Relaxed surfaces of TeInGaO6 (P42nm)

Miller indices refer to the conventional cell with roughly a = 4.7 Å, c = 9.2 Å. A slab's termination, or an adsorbate's site, needn't be the most stable one. Unless it was free, the lattice is the bulk crystal's, which may come from another functional.

A (110) slab (8 Ga, 8 In, 48 O and 8 Te atoms), relaxed in r2SCAN+rVV10:
72
Lattice="6.6052 0 0 0 9.2855 0 0 0 26.9909" pbc="T T F"
O 0 0.244 7.071
O 0 3.296 7.111
O 0 6.12 7.104
Ga 0 1.68 8.128
In 0 7.885 8.22
Te 0 4.736 8.332
O 2.055 1.428 8.405
O 4.55 1.428 8.405
O 2.02 4.819 8.372
O 4.585 4.819 8.372
O 2.123 7.821 8.515
O 4.482 7.821 8.515
In 3.303 3.171 8.584
Te 3.303 0.025 8.771
Ga 3.303 6.22 8.769
O 0 3.175 9.558
O 0 6.096 9.746
O 0 0.07 9.875
O 3.303 0.096 10.61
O 3.303 6.111 10.633
O 3.303 3.142 10.683
Te 0 0.014 11.744
In 0 3.116 11.675
Ga 0 6.193 11.691
O 1.33 1.441 11.814
O 5.276 1.441 11.814
O 1.379 4.734 11.796
O 5.226 4.734 11.796
Te 3.303 4.643 11.914
O 1.207 7.772 11.86
O 5.398 7.772 11.86
Ga 3.303 1.585 11.989
In 3.303 7.747 12.067
O 3.303 3.157 13.131
O 3.303 0.14 13.296
O 3.303 6.01 13.252
O 0 0.14 13.695
O 0 6.01 13.739
O 0 3.157 13.859
In 0 7.747 14.924
Ga 0 1.585 15.002
Te 0 4.643 15.077
O 2.095 7.772 15.131
O 4.51 7.772 15.131
Te 3.303 0.014 15.247
O 1.973 1.441 15.177
O 4.632 1.441 15.177
O 1.924 4.734 15.195
O 4.681 4.734 15.195
In 3.303 3.116 15.316
Ga 3.303 6.193 15.3
O 0 3.142 16.308
O 0 0.096 16.381
O 0 6.111 16.357
O 3.303 0.07 17.116
O 3.303 6.096 17.245
O 3.303 3.175 17.433
Te 0 0.025 18.219
Ga 0 6.22 18.222
In 0 3.171 18.407
O 1.179 7.821 18.475
O 5.426 7.821 18.475
O 1.247 1.428 18.586
O 5.358 1.428 18.586
O 1.283 4.819 18.619
O 5.323 4.819 18.619
Te 3.303 4.736 18.659
In 3.303 7.885 18.771
Ga 3.303 1.68 18.863
O 3.303 0.244 19.919
O 3.303 3.296 19.88
O 3.303 6.12 19.887

A (110) slab (8 Ga, 8 In, 48 O and 8 Te atoms), relaxed in r2SCAN+rVV10:
72
Lattice="6.6052 0 0 0 9.2855 0 0 0 28.1098" pbc="T T F"
O 0 9.229 7.19
O 3.303 6.158 7.798
O 3.303 3.171 7.884
O 1.294 4.789 8.947
O 5.311 4.789 8.947
O 1.371 1.487 9.03
O 5.234 1.487 9.03
Te 3.303 4.709 8.958
Te 0 9.284 8.97
In 0 3.125 9.074
O 1.218 7.741 9.216
In 3.303 7.699 9.227
O 5.387 7.741 9.216
Ga 3.303 1.782 9.254
Ga 0 6.211 9.292
O 3.303 3.305 10.349
O 3.303 0.168 10.406
O 3.303 5.998 10.461
O 0 0.16 10.961
O 0 3.203 11.196
O 0 6.072 11.166
Ga 0 1.573 12.33
Te 3.303 0.049 12.392
O 1.988 1.451 12.366
O 4.617 1.451 12.366
In 3.303 3.158 12.418
Ga 3.303 6.208 12.405
In 0 7.832 12.375
O 2.105 7.825 12.361
O 4.5 7.825 12.361
Te 0 4.674 12.47
O 1.918 4.764 12.482
O 4.687 4.764 12.482
O 0 3.119 13.6
O 0 6.134 13.74
O 0 0.142 13.781
O 3.303 0.142 14.329
O 3.303 6.134 14.37
O 3.303 3.119 14.51
Te 3.303 4.674 15.64
O 1.385 4.764 15.628
O 5.221 4.764 15.628
Te 0 0.049 15.718
O 1.315 1.451 15.744
O 5.29 1.451 15.744
In 0 3.158 15.692
Ga 0 6.208 15.705
O 1.197 7.825 15.749
In 3.303 7.832 15.734
O 5.408 7.825 15.749
Ga 3.303 1.573 15.78
O 3.303 3.203 16.914
O 3.303 6.072 16.944
O 3.303 0.16 17.149
O 0 5.998 17.649
O 0 0.168 17.704
O 0 3.305 17.761
Ga 3.303 6.211 18.817
Ga 0 1.782 18.856
In 0 7.699 18.883
O 2.085 7.741 18.894
O 4.52 7.741 18.894
In 3.303 3.125 19.036
O 1.931 1.487 19.08
O 4.674 1.487 19.08
Te 3.303 9.284 19.14
Te 0 4.709 19.151
O 2.009 4.789 19.163
O 4.596 4.789 19.163
O 0 3.171 20.226
O 0 6.158 20.311
O 3.303 9.229 20.919

A (100) slab (6 Ga, 6 In, 36 O and 6 Te atoms), relaxed in r2SCAN+rVV10:
54
Lattice="4.6706 0 0 0 9.2855 0 0 0 27.9561" pbc="T T F"
O 1.828 0.265 6.992
O 1.65 6.05 7.05
O 1.386 3.285 7.248
In 2.319 7.865 7.987
Ga 2.098 1.663 8.07
Te 2.18 4.691 8.205
O 3.247 3.184 8.833
O 3.365 6.068 8.929
O 3.444 0.094 9.028
O 0.972 1.489 9.611
O 0.959 4.778 9.616
O 0.93 7.778 9.631
Te 0.011 0.01 10.443
In 4.561 3.119 10.508
Ga 4.63 6.235 10.485
O 3.808 7.785 11.303
O 3.69 1.406 11.385
O 3.606 4.775 11.396
O 1.322 0.104 11.859
O 1.334 6.08 11.923
O 1.427 3.158 11.972
Ga 2.302 1.557 12.796
Te 2.29 4.667 12.819
In 2.312 7.768 12.802
O 3.178 3.152 13.624
O 3.255 6.07 13.728
O 3.289 0.105 13.751
O 0.92 1.427 14.228
O 0.954 4.748 14.205
O 0.843 7.795 14.332
Te 4.625 0.025 15.137
In 4.647 3.125 15.154
Ga 4.637 6.2 15.16
O 3.67 1.437 16.033
O 3.763 7.8 15.984
O 3.658 4.747 16.097
O 1.271 0.132 16.56
O 1.354 6.049 16.571
O 1.472 3.142 16.653
In 2.225 7.762 17.448
Ga 2.295 1.592 17.471
Te 2.346 4.652 17.513
O 3.294 0.135 18.34
O 3.265 3.136 18.325
O 3.307 6.132 18.345
O 1.109 4.737 18.928
O 1.03 1.426 19.027
O 0.912 7.827 19.123
Te 4.515 0.048 19.751
Ga 4.433 6.306 19.887
In 4.654 3.222 19.969
O 3.721 7.928 20.708
O 3.985 1.407 20.906
O 4.164 4.907 20.965

A (201) slab (10 Ga, 10 In, 60 O and 10 Te atoms), relaxed in r2SCAN+rVV10 with the first 37 atoms held:
90
Lattice="4.6706 0 0 0 19.1494 0 0 0 26.9709" pbc="T T F"
O 1.403 13.435 11.198
In 0 0.776 11.384
O 3.305 7.188 11.588
O 0.848 5.506 11.7
Te 2.335 11.842 11.759
O 3.738 18.052 11.874
O 1.365 16.666 11.972
Ga 0 3.755 12.133
O 3.183 10.165 12.211
O 0.933 8.362 12.33
In 2.335 14.853 12.516
O 3.701 2.115 12.721
O 1.488 0.434 12.832
Te 0 6.77 12.891
O 3.268 12.98 13.007
O 0.97 11.594 13.104
O 3.823 5.093 13.343
Ga 2.335 17.832 13.265
O 1.403 3.29 13.463
In 0 9.781 13.649
O 3.305 16.193 13.853
Te 2.335 1.697 14.024
O 0.848 14.511 13.964
O 3.738 7.908 14.139
O 1.365 6.521 14.237
Ga 0 12.76 14.398
O 3.183 0.02 14.476
O 0.933 17.368 14.595
In 2.335 4.709 14.781
O 3.701 11.12 14.985
O 1.488 9.439 15.097
Te 0 15.775 15.156
O 3.268 2.835 15.271
O 0.97 1.449 15.369
Ga 2.335 7.688 15.53
O 3.823 14.098 15.608
O 1.403 12.295 15.727
O 0.647 6.573 7.186
O 0.664 9.441 7.596
O 3.562 3.436 7.951
Ga 4.538 4.974 8.012
O 1.604 1.443 8.275
Te 0.086 7.909 8.447
O 0.459 12.899 8.404
O 1.374 4.47 8.945
O 3.615 6.39 8.863
In 0.024 11.043 9.017
Ga 2.423 19.013 9.118
O 3.446 17.512 9.157
Te 2.356 2.822 9.354
O 0.915 15.748 9.378
O 3.613 9.089 9.466
O 1.335 7.641 9.794
Ga 0.22 14.006 9.806
O 3.367 1.288 9.92
O 0.973 18.539 10.126
In 2.346 5.8 10.37
O 3.595 12.211 10.414
Te 4.663 16.887 10.543
O 3.367 3.978 10.616
O 1.418 10.544 10.563
O 1.074 2.6 10.829
Ga 2.341 8.882 11.025
O 3.779 15.217 10.983
In 0.049 18.764 15.871
O 3.427 5.995 16.092
Te 2.347 10.734 16.326
O 0.944 4.296 16.364
O 3.703 16.968 16.374
O 1.274 15.523 16.54
Ga 4.648 2.62 16.593
O 3.239 9 16.675
O 1.129 7.086 16.903
O 3.599 0.983 17.117
In 2.403 13.718 17.162
Te 0.015 5.616 17.51
O 1.364 18.35 17.503
O 3.239 11.83 17.551
O 1.156 10.317 17.785
Ga 2.463 16.653 17.792
O 3.76 3.897 17.879
In 0.132 8.639 17.933
O 1.156 1.904 18.03
Te 2.433 0.47 18.47
O 3.882 6.899 18.648
O 2.807 15.1 18.593
In 2.116 3.465 19.04
O 1.157 5.199 19.006
O 3.221 18.078 19.109
O 2.882 1.672 19.863

A (110) slab (12 Ga, 12 In, 72 O and 12 Te atoms), relaxed in r2SCAN+rVV10 with the first 36 atoms held:
108
Lattice="6.6052 0 0 0 9.2855 0 0 0 33.5961" pbc="T T F"
O 0 0.132 13.775
O 0 6.095 13.828
O 0 3.171 13.948
Te 3.303 0.044 15.147
O 1.984 1.452 15.147
O 4.621 1.452 15.147
Ga 0 1.579 15.147
In 3.303 3.149 15.147
Te 0 4.687 15.147
O 1.931 4.774 15.147
O 4.674 4.774 15.147
Ga 3.303 6.221 15.147
In 0 7.792 15.147
O 2.104 7.814 15.147
O 4.501 7.814 15.147
O 0 3.171 16.345
O 0 0.132 16.518
O 0 6.095 16.466
O 3.303 0.132 17.078
O 3.303 6.095 17.131
O 3.303 3.171 17.251
Te 0 0.044 18.449
O 1.319 1.452 18.449
O 5.286 1.452 18.449
Ga 3.303 1.579 18.449
In 0 3.149 18.449
Te 3.303 4.687 18.449
O 1.372 4.774 18.449
O 5.234 4.774 18.449
Ga 0 6.221 18.449
O 1.199 7.814 18.449
In 3.303 7.792 18.449
O 5.407 7.814 18.449
O 3.303 3.171 19.648
O 3.303 0.132 19.821
O 3.303 6.095 19.768
O 0 0.266 7.132
O 0 3.323 7.159
O 0 6.159 7.153
Ga 0 1.711 8.183
In 0 7.913 8.297
O 2.056 1.467 8.383
O 4.549 1.467 8.383
Te 0 4.768 8.376
O 2.02 4.854 8.366
O 4.585 4.854 8.366
In 3.303 3.208 8.534
O 2.127 7.854 8.497
O 4.478 7.854 8.497
Te 3.303 0.063 8.729
Ga 3.303 6.253 8.724
O 0 3.212 9.614
O 0 6.123 9.795
O 0 0.107 9.938
O 3.303 0.142 10.569
O 3.303 3.181 10.632
O 3.303 6.137 10.589
Te 0 0.04 11.82
In 0 3.145 11.761
O 1.381 4.77 11.82
O 5.224 4.77 11.82
Ga 0 6.232 11.776
O 1.332 1.47 11.856
O 5.273 1.47 11.856
Ga 3.303 1.612 11.919
Te 3.303 4.679 11.86
O 1.211 7.8 11.878
O 5.394 7.8 11.878
In 3.303 7.782 11.982
O 3.303 3.18 13.052
O 3.303 0.157 13.233
O 3.303 6.059 13.191
O 0 0.157 20.363
O 0 6.059 20.405
O 0 3.18 20.544
In 0 7.782 21.614
O 1.971 1.47 21.74
O 4.635 1.47 21.74
Ga 0 1.612 21.677
Te 0 4.679 21.736
O 2.091 7.8 21.718
O 4.514 7.8 21.718
Te 3.303 0.04 21.776
In 3.303 3.145 21.836
O 1.922 4.77 21.776
O 4.683 4.77 21.776
Ga 3.303 6.232 21.82
O 0 0.142 23.027
O 0 3.181 22.964
O 0 6.137 23.007
O 3.303 0.107 23.658
O 3.303 6.123 23.801
O 3.303 3.212 23.982
Te 0 0.063 24.867
Ga 0 6.253 24.872
In 0 3.208 25.062
O 1.176 7.854 25.099
O 5.429 7.854 25.099
O 1.246 1.467 25.213
O 5.359 1.467 25.213
Te 3.303 4.768 25.22
O 1.282 4.854 25.23
O 5.323 4.854 25.23
In 3.303 7.913 25.299
Ga 3.303 1.711 25.414
O 3.303 3.323 26.437
O 3.303 6.159 26.443
O 3.303 0.266 26.464

A (110) slab (12 Ga, 12 In, 72 O and 12 Te atoms), relaxed in r2SCAN+rVV10 with the first 36 atoms held:
108
Lattice="6.6052 0 0 0 9.2855 0 0 0 34.715" pbc="T T F"
O 3.303 0.132 14.335
O 3.303 6.095 14.387
O 3.303 3.171 14.508
Te 0 0.044 15.706
O 1.319 1.452 15.706
O 5.286 1.452 15.706
Ga 3.303 1.579 15.706
In 0 3.149 15.706
Te 3.303 4.687 15.706
O 1.372 4.774 15.706
O 5.234 4.774 15.706
Ga 0 6.221 15.706
O 1.199 7.814 15.706
In 3.303 7.792 15.706
O 5.407 7.814 15.706
O 3.303 3.171 16.905
O 3.303 6.095 17.025
O 3.303 0.132 17.078
O 0 0.132 17.637
O 0 6.095 17.69
O 0 3.171 17.81
Te 3.303 0.044 19.009
O 1.984 1.452 19.009
O 4.621 1.452 19.009
Ga 0 1.579 19.009
In 3.303 3.149 19.009
Te 0 4.687 19.009
O 1.931 4.774 19.009
O 4.674 4.774 19.009
Ga 3.303 6.221 19.009
In 0 7.792 19.009
O 2.104 7.814 19.009
O 4.501 7.814 19.009
O 0 3.171 20.207
O 0 6.095 20.328
O 0 0.132 20.38
O 0 9.232 7.195
O 3.303 6.155 7.797
O 3.303 3.171 7.885
O 1.372 1.487 9.034
O 5.233 1.487 9.034
Te 3.303 4.709 8.959
O 1.294 4.788 8.95
O 5.312 4.788 8.95
Te 0 9.283 8.975
In 0 3.123 9.079
O 1.218 7.74 9.214
In 3.303 7.699 9.222
O 5.387 7.74 9.214
Ga 3.303 1.782 9.256
Ga 0 6.21 9.294
O 3.303 0.164 10.41
O 3.303 3.305 10.35
O 3.303 6.001 10.458
O 0 0.156 10.964
O 0 3.196 11.202
O 0 6.072 11.166
Ga 0 1.569 12.34
Te 3.303 0.047 12.393
O 1.991 1.452 12.373
O 4.614 1.452 12.373
In 3.303 3.164 12.421
Ga 3.303 6.202 12.403
In 0 7.824 12.382
O 2.107 7.819 12.371
O 4.498 7.819 12.371
Te 0 4.671 12.469
O 1.917 4.768 12.475
O 4.688 4.768 12.475
O 0 3.128 13.609
O 0 6.118 13.744
O 0 0.141 13.764
O 3.303 0.141 20.951
O 3.303 6.118 20.971
O 3.303 3.128 21.106
Te 3.303 4.671 22.246
O 1.386 4.768 22.24
O 5.22 4.768 22.24
Te 0 0.047 22.322
O 1.312 1.452 22.342
O 5.294 1.452 22.342
In 0 3.164 22.294
Ga 0 6.202 22.312
O 1.196 7.819 22.344
In 3.303 7.824 22.333
O 5.41 7.819 22.344
Ga 3.303 1.569 22.375
O 3.303 3.196 23.513
O 3.303 6.072 23.549
O 3.303 0.156 23.751
O 0 0.164 24.305
O 0 6.001 24.257
O 0 3.305 24.365
Ga 3.303 6.21 25.421
Ga 0 1.782 25.459
In 0 7.699 25.493
O 2.084 7.74 25.501
O 4.521 7.74 25.501
In 3.303 3.123 25.636
O 1.93 1.487 25.681
O 4.675 1.487 25.681
Te 3.303 9.283 25.74
Te 0 4.709 25.756
O 2.009 4.788 25.765
O 4.596 4.788 25.765
O 0 3.171 26.83
O 0 6.155 26.918
O 3.303 9.232 27.52
